Computed properties of BeCdHg3Te5 (P1)

This crystal was derived from BeCd4Te5 (I-4; itself a constructed crystal) by replacing 75% of the Cd by Hg in an ordered pattern.

The geometry is from r2SCAN (500 eV cutoff). Values from the hybrid HSE06 and PBEsol follow a separate relaxation.

Computing times, on virtual CPUs of a shared AMD EPYC server
Method | k-points | One run
r2SCAN | 5×5×5 | 3 min on 2 CPUs
PBEsol | 5×5×5 | 2.9 min on 1 CPU
HSE06 | 3×3×3 | 95 s on 2 CPUs
One run is the wall time to compute the 10-atom cell from scratch, at fixed geometry with those k-points, plus any analysis of its bands, orbitals and charges, which differs between methods. Semilocal runs correct the energies, forces and stresses of HSE06 for a coarse k-mesh, and a single run's time leaves them out.

Spin-orbit coupling is left out of the properties listed below, though the crystal holds Hg and Te. The HSE06 k-mesh is coarse, which can put its gap about 0.05 eV off.

Property | r2SCAN | HSE06 | PBEsol
Band gap (eV) | 0.55 | 0.95 | 0.20
Formation energy (eV/atom) | −0.311 | −0.372 | −0.222
Volume per atom (Å³) | 32.31 | 32.16 | 31.36
Harmonic-mean electron mass (m_e) | 0.050 | 0.069 | n/a
Harmonic-mean hole mass (m_e) | 0.13 | 0.16 | n/a

In r2SCAN the gap is direct; the valence edge is mainly Te p; the conduction edge is mainly Hg s and Te s.

At 0 K, r2SCAN finds no imaginary vibration at the zone centre.

The crystal is triclinic (P1). Its primitive cell in JSON:
{"lattice_angstrom": [[-5.0314, 5.0354, 3.1962], [5.0326, -5.0345, 3.1966], [5.0179, 5.021, -3.1948]], "species": ["Be", "Hg", "Hg", "Hg", "Cd", "Te", "Te", "Te", "Te", "Te"], "fractional": [[0.0001, 0.0, 0.9998], [0.6022, 0.7899, 0.3906], [0.7898, 0.3981, 0.1895], [0.4013, 0.2126, 0.6092], [0.2074, 0.6009, 0.8107], [0.7504, 0.2494, 0.5004], [0.3051, 0.0345, 0.9048], [0.5979, 0.6949, 0.7305], [0.1306, 0.4006, 0.0942], [0.9653, 0.869, 0.2703]]}